Relaxed crystal structures

Mg4Ag5In (P4/mmm), relaxed in r2SCAN:
{"group": "P4/mmm", "cell": {"a": 3.339, "c": 16.516}, "sites": [["Mg", "2g", 0, 0, 0.0985], ["Mg", "2g", 0, 0, 0.2945], ["Ag", "1c", 0.5, 0.5, 0], ["Ag", "2h", 0.5, 0.5, 0.198], ["Ag", "2h", 0.5, 0.5, 0.391], ["In", "1b", 0, 0, 0.5]]}

Y5Hg4Tl (P4/mmm), relaxed in r2SCAN:
{"group": "P4/mmm", "cell": {"a": 3.714, "c": 18.673}, "sites": [["Y", "1a", 0, 0, 0], ["Y", "2g", 0, 0, 0.1975], ["Y", "2g", 0, 0, 0.3946], ["Hg", "2h", 0.5, 0.5, 0.1], ["Hg", "2h", 0.5, 0.5, 0.2951], ["Tl", "1d", 0.5, 0.5, 0.5]]}

CaDy4Zn5 (P4/mmm), relaxed in r2SCAN:
{"group": "P4/mmm", "cell": {"a": 3.559, "c": 17.854}, "sites": [["Ca", "1a", 0, 0, 0], ["Dy", "2g", 0, 0, 0.2042], ["Dy", "2g", 0, 0, 0.4014], ["Zn", "1d", 0.5, 0.5, 0.5], ["Zn", "2h", 0.5, 0.5, 0.1102], ["Zn", "2h", 0.5, 0.5, 0.3023]]}

BaLa4Ag5 (P4/mmm), relaxed in r2SCAN:
{"group": "P4/mmm", "cell": {"a": 3.868, "c": 19.297}, "sites": [["Ba", "1a", 0, 0, 0], ["La", "2g", 0, 0, 0.2082], ["La", "2g", 0, 0, 0.4033], ["Ag", "1d", 0.5, 0.5, 0.5], ["Ag", "2h", 0.5, 0.5, 0.12], ["Ag", "2h", 0.5, 0.5, 0.304]]}

Ag5Zn4In (P4/mmm), relaxed in r2SCAN:
{"group": "P4/mmm", "cell": {"a": 3.194, "c": 16.088}, "sites": [["Ag", "1a", 0, 0, 0], ["Ag", "2g", 0, 0, 0.1898], ["Ag", "2g", 0, 0, 0.378], ["Zn", "2h", 0.5, 0.5, 0.0942], ["Zn", "2h", 0.5, 0.5, 0.2824], ["In", "1d", 0.5, 0.5, 0.5]]}
